Relaxed structures: F-43m ZnS(110) on R-3 ZnSnF6(01-12)

4 cells of ZnS(110) on 3 of ZnSnF6(01-12), with [001] along [01-1-1]; the film is strained by +2.1% and −1.2% in the plane and −0.6% along its normal. The learned potential PET-MAD placed the film on the substrate, for up to three pairs of terminations. DFT then relaxed up to 6 Å on each side of the interface, with the rest of the substrate held and the rest of the film rigid, and the same atoms of each slab alone.

The interface (90 F, 40 S, 15 Sn and 55 Zn atoms), relaxed in r2SCAN+rVV10:
200
Lattice="0 5.4848 0 -15.0001 0 0 0 0 50.4" pbc="T T F"
F -11.791 4.758 6.86
F -6.791 4.758 6.86
F -1.791 4.758 6.86
F -13.511 2.898 8.111
F -8.511 2.898 8.111
F -3.511 2.898 8.111
F -14.153 0.159 8.168
F -9.153 0.159 8.168
F -4.153 0.159 8.168
Sn -12.523 4.571 8.603
Sn -7.523 4.571 8.603
Sn -2.523 4.571 8.603
Zn -14.989 1.805 8.804
Zn -9.989 1.805 8.804
Zn -4.989 1.805 8.804
F -11.631 0.788 9.197
F -6.631 0.788 9.197
F -1.631 0.788 9.197
F -10.963 3.456 9.185
F -5.963 3.456 9.185
F -0.963 3.456 9.185
F -13.174 4.374 10.476
F -8.174 4.374 10.476
F -3.174 4.374 10.476
F -14.212 1.616 10.619
F -9.212 1.616 10.619
F -4.212 1.616 10.619
F -11.593 2.421 11.857
F -6.593 2.421 11.857
F -1.593 2.421 11.857
F -10.874 5.192 11.852
F -5.874 5.192 11.852
F -0.874 5.192 11.852
Sn -10 1.39 12.408
Sn -5 1.39 12.408
Sn 0 1.39 12.408
Zn -12.5 4.132 12.408
Zn -7.5 4.132 12.408
Zn -2.5 4.132 12.408
F -13.391 0.372 12.95
F -8.391 0.372 12.95
F -3.391 0.372 12.95
F -14.13 3.082 12.955
F -9.13 3.082 12.955
F -4.13 3.082 12.955
F -10.739 1.165 14.231
F -5.739 1.165 14.231
F -0.739 1.165 14.231
F -11.761 3.894 14.268
F -6.761 3.894 14.268
F -1.761 3.894 14.268
F -13.37 1.977 15.543
F -8.37 1.977 15.543
F -3.37 1.977 15.543
F -14.109 4.687 15.549
F -9.109 4.687 15.549
F -4.109 4.687 15.549
Zn -10 0.927 16.09
Zn -5 0.927 16.09
Zn 0 0.927 16.09
Sn -12.5 3.669 16.09
Sn -7.5 3.669 16.09
Sn -2.5 3.669 16.09
F -10.891 2.651 16.632
F -5.891 2.651 16.632
F -0.891 2.651 16.632
F -11.63 5.361 16.637
F -6.63 5.361 16.637
F -1.63 5.361 16.637
F -14.261 0.689 17.949
F -9.261 0.689 17.949
F -4.261 0.689 17.949
F -13.239 3.444 17.913
F -8.239 3.444 17.913
F -3.239 3.444 17.913
F -11.609 1.481 19.23
F -6.609 1.481 19.23
F -1.609 1.481 19.23
F -10.87 4.256 19.225
F -5.87 4.256 19.225
F -0.87 4.256 19.225
Zn -12.516 3.209 19.718
Zn -2.51 3.207 19.721
Sn -10.004 0.461 19.764
Sn -5.004 0.463 19.793
Sn -0.007 0.46 19.787
Zn -7.499 3.201 19.777
F -9.126 2.143 20.312
F -14.124 2.151 20.31
F -4.131 2.161 20.305
F -13.384 4.933 20.284
F -8.396 4.924 20.301
F -3.382 4.934 20.286
F -11.776 2.919 21.533
F -1.731 2.975 21.534
F -10.705 0.263 21.591
F -0.657 0.268 21.63
F -5.63 0.259 21.655
F -6.848 2.88 21.676
F -3.383 1.122 22.945
F -14.178 3.822 22.877
F -4.109 3.796 22.923
F -13.386 1.033 22.973
F -9.076 3.916 23.016
F -8.422 1.057 23.088
Sn -12.56 2.783 23.316
Sn -2.455 2.819 23.336
Zn -10.098 0.068 23.531
Sn -7.531 2.772 23.518
Zn -14.962 0.013 23.691
Zn -4.863 0.017 23.682
F -11.742 4.517 23.714
F -1.704 4.575 23.809
F -10.892 1.872 23.88
F -0.818 1.857 23.872
F -6.473 4.379 23.929
F -5.938 1.723 24.164
F -2.911 2.64 25.234
F -13.206 2.71 25.166
F -8.406 2.678 25.269
S -3.874 5.453 26.101
S -14.964 0.087 26.159
S -11.114 0.12 26.302
S -7.539 5.454 26.399
Zn -1.968 1.236 26.477
Zn -13.036 1.285 26.623
Zn -5.698 1.163 26.738
Zn -9.257 1.357 26.751
Zn -14.989 4.18 28.091
Zn -3.751 4.162 28.081
S -1.868 2.799 28.183
Zn -11.224 4.262 28.176
S -5.623 2.826 28.26
S -13.099 2.865 28.277
Zn -7.504 4.213 28.284
S -9.38 2.89 28.389
S -3.726 0.048 30.039
S -0.003 0.06 30.046
S -11.266 0.091 30.125
Zn -13.139 1.465 30.141
Zn -1.865 1.463 30.117
S -7.476 0.108 30.164
Zn -9.383 1.433 30.182
Zn -5.583 1.45 30.152
S -13.118 2.836 32.006
S -9.368 2.836 32.006
S -5.617 2.836 32.006
S -1.867 2.836 32.006
Zn -14.993 4.216 32.006
Zn -11.243 4.216 32.006
Zn -7.492 4.216 32.006
Zn -3.742 4.216 32.006
S -14.993 0.094 33.893
S -11.243 0.094 33.893
S -7.492 0.094 33.893
S -3.742 0.094 33.893
Zn -13.118 1.473 33.893
Zn -9.368 1.473 33.893
Zn -5.617 1.473 33.893
Zn -1.867 1.473 33.893
S -13.118 2.836 35.781
S -9.368 2.836 35.781
S -5.617 2.836 35.781
S -1.867 2.836 35.781
Zn -14.993 4.216 35.781
Zn -11.243 4.216 35.781
Zn -7.492 4.216 35.781
Zn -3.742 4.216 35.781
S -14.993 0.094 37.668
S -11.243 0.094 37.668
S -7.492 0.094 37.668
S -3.742 0.094 37.668
Zn -13.118 1.473 37.668
Zn -9.368 1.473 37.668
Zn -5.617 1.473 37.668
Zn -1.867 1.473 37.668
Zn -14.991 4.205 39.526
Zn -11.241 4.205 39.526
Zn -7.491 4.205 39.526
Zn -3.741 4.205 39.526
S -13.116 2.82 39.575
S -9.366 2.82 39.575
S -5.616 2.82 39.575
S -1.866 2.82 39.575
S -14.992 0.095 41.422
S -11.242 0.095 41.422
S -7.491 0.095 41.422
S -3.741 0.095 41.422
Zn -13.116 1.476 41.523
Zn -9.366 1.476 41.523
Zn -5.616 1.476 41.523
Zn -1.866 1.476 41.523
Zn -14.995 3.834 42.87
Zn -11.245 3.834 42.87
Zn -7.495 3.834 42.87
Zn -3.745 3.834 42.87
S -13.119 2.753 43.443
S -9.369 2.753 43.443
S -5.619 2.753 43.443
S -1.869 2.753 43.443

The strained slab of F-43m ZnS(110) alone (40 S and 40 Zn atoms), relaxed in r2SCAN+rVV10:
80
Lattice="0 5.4848 0 -15.0001 0 0 0 0 30.24" pbc="T T F"
S -14.989 0.025 6.513
S -11.24 0.024 6.514
S -7.49 0.027 6.514
S -3.74 0.025 6.513
Zn -13.115 1.107 7.084
Zn -9.366 1.107 7.084
Zn -5.615 1.107 7.083
Zn -1.865 1.107 7.084
Zn -14.985 4.234 8.434
Zn -11.235 4.234 8.435
Zn -7.485 4.235 8.435
Zn -3.735 4.234 8.434
S -13.112 2.853 8.537
S -9.361 2.853 8.537
S -5.612 2.853 8.536
S -1.861 2.853 8.536
S -14.986 0.093 10.386
S -11.235 0.093 10.385
S -7.486 0.094 10.386
S -3.736 0.093 10.386
Zn -13.109 1.477 10.43
Zn -9.36 1.477 10.43
Zn -5.609 1.477 10.43
Zn -1.859 1.476 10.43
S -13.11 2.854 12.29
S -9.36 2.854 12.29
S -5.609 2.854 12.29
S -1.859 2.854 12.29
Zn -14.985 4.234 12.29
Zn -11.235 4.234 12.29
Zn -7.484 4.234 12.29
Zn -3.734 4.234 12.29
S -14.985 0.112 14.178
S -11.235 0.112 14.178
S -7.485 0.112 14.178
S -3.734 0.112 14.178
Zn -13.11 1.491 14.178
Zn -9.36 1.491 14.178
Zn -5.609 1.491 14.178
Zn -1.859 1.491 14.178
S -13.11 2.854 16.065
S -9.36 2.854 16.065
S -5.609 2.854 16.065
S -1.859 2.854 16.065
Zn -14.985 4.234 16.065
Zn -11.235 4.234 16.065
Zn -7.484 4.234 16.065
Zn -3.734 4.234 16.065
S -14.985 0.112 17.952
S -11.235 0.112 17.952
S -7.485 0.112 17.952
S -3.734 0.112 17.952
Zn -13.11 1.491 17.952
Zn -9.36 1.491 17.952
Zn -5.609 1.491 17.952
Zn -1.859 1.491 17.952
Zn -14.983 4.223 19.81
Zn -11.233 4.223 19.81
Zn -7.483 4.223 19.81
Zn -3.733 4.223 19.81
S -13.108 2.838 19.859
S -9.358 2.838 19.859
S -5.608 2.838 19.859
S -1.858 2.838 19.859
S -14.984 0.113 21.706
S -11.234 0.113 21.706
S -7.483 0.113 21.706
S -3.733 0.113 21.706
Zn -13.108 1.494 21.808
Zn -9.358 1.494 21.808
Zn -5.608 1.494 21.808
Zn -1.858 1.494 21.808
Zn -14.987 3.852 23.154
Zn -11.237 3.852 23.154
Zn -7.487 3.852 23.154
Zn -3.737 3.852 23.154
S -13.111 2.771 23.727
S -9.361 2.771 23.727
S -5.611 2.771 23.727
S -1.861 2.771 23.727
